Relaxed crystal structures

Fe3RuS8 (R-3), relaxed in r2SCAN+rVV10:
{"group": "R-3", "cell": {"a": 7.72, "c": 9.414}, "sites": [["Ru", "3a", 0, 0, 0], ["Fe", "9e", 0.5, 0, 0], ["S", "6c", 0, 0, 0.3845], ["S", "18f", 0.2488, 0.9866, 0.869]]}

Fe3RuS8 (P2/m), relaxed in r2SCAN+rVV10:
{"group": "P2/m", "cell": {"a": 4.457, "b": 6.845, "c": 5.457, "beta": 89.89}, "sites": [["Ru", "1a", 0, 0, 0], ["Fe", "1b", 0, 0.5, 0], ["Fe", "2l", 0.5, 0.2523, 0.5], ["S", "2m", 0.2069, 0, 0.3861], ["S", "2n", 0.1997, 0.5, 0.3782], ["S", "4o", 0.6963, 0.2577, 0.1243]]}

W3BS8 (Pmc21), relaxed in r2SCAN+rVV10:
{"group": "Pmc2_1", "cell": {"a": 9.894, "b": 9.505, "c": 10.927}, "sites": [["W", "2a", 0, -0.0006, 0], ["W", "2a", 0, 0.3333, 0.0005], ["W", "2a", 0, 0.6665, 0.0001], ["W", "2a", 0, 0.167, 0.2502], ["W", "2a", 0, 0.5004, 0.2504], ["W", "2a", 0, 0.8332, 0.2502], ["S", "4c", 0.1579, 0, 0.167], ["S", "4c", 0.1583, 0.3337, 0.1673], ["S", "4c", 0.1586, 0.6668, 0.1669], ["S", "4c", 0.1583, 0.1671, 0.4166], ["S", "4c", 0.1586, 0.5003, 0.4171], ["S", "4c", 0.1578, 0.8337, 0.4172], ["B", "2b", 0.5, -0.0119, 0.1807], ["B", "2b", 0.5, 0.1088, 0.9493], ["S", "2b", 0.5, 0.937, 0.0193], ["S", "2b", 0.5, 0.171, 0.22], ["S", "2b", 0.5, 0.2618, 0.0471], ["S", "2b", 0.5, 0.8411, 0.2875]]}

Pt3HfS8 (P-3m1), relaxed in r2SCAN+rVV10:
{"group": "P-3m1", "cell": {"a": 7.043, "c": 5.592}, "sites": [["Hf", "1a", 0, 0, 0], ["Pt", "3e", 0.5, 0, 0], ["S", "2d", "1/3", "2/3", 0.7791], ["S", "6i", 0.1757, 0.8243, 0.246]]}

GeSi3S8 (P-4), relaxed in r2SCAN+rVV10:
{"group": "P-4", "cell": {"a": 5.485, "c": 8.815}, "sites": [["Ge", "1a", 0, 0, 0], ["Si", "1d", 0.5, 0.5, 0.5], ["Si", "2g", 0, 0.5, 0.2544], ["S", "4h", 0.231, 0.2585, 0.1314], ["S", "4h", 0.7247, 0.7507, 0.6224]]}

Fe3RuS8 (P2/m), relaxed in r2SCAN+rVV10:
{"group": "P2/m", "cell": {"a": 8.929, "b": 3.419, "c": 5.458, "beta": 89.95}, "sites": [["Ru", "1a", 0, 0, 0], ["Fe", "1d", 0.5, 0, 0], ["Fe", "2n", 0.253, 0.5, 0.5023], ["S", "2m", 0.1042, 0, 0.3865], ["S", "2m", 0.5991, 0, 0.3777], ["S", "2n", 0.3532, 0.5, 0.1234], ["S", "2n", 0.8425, 0.5, 0.1251]]}
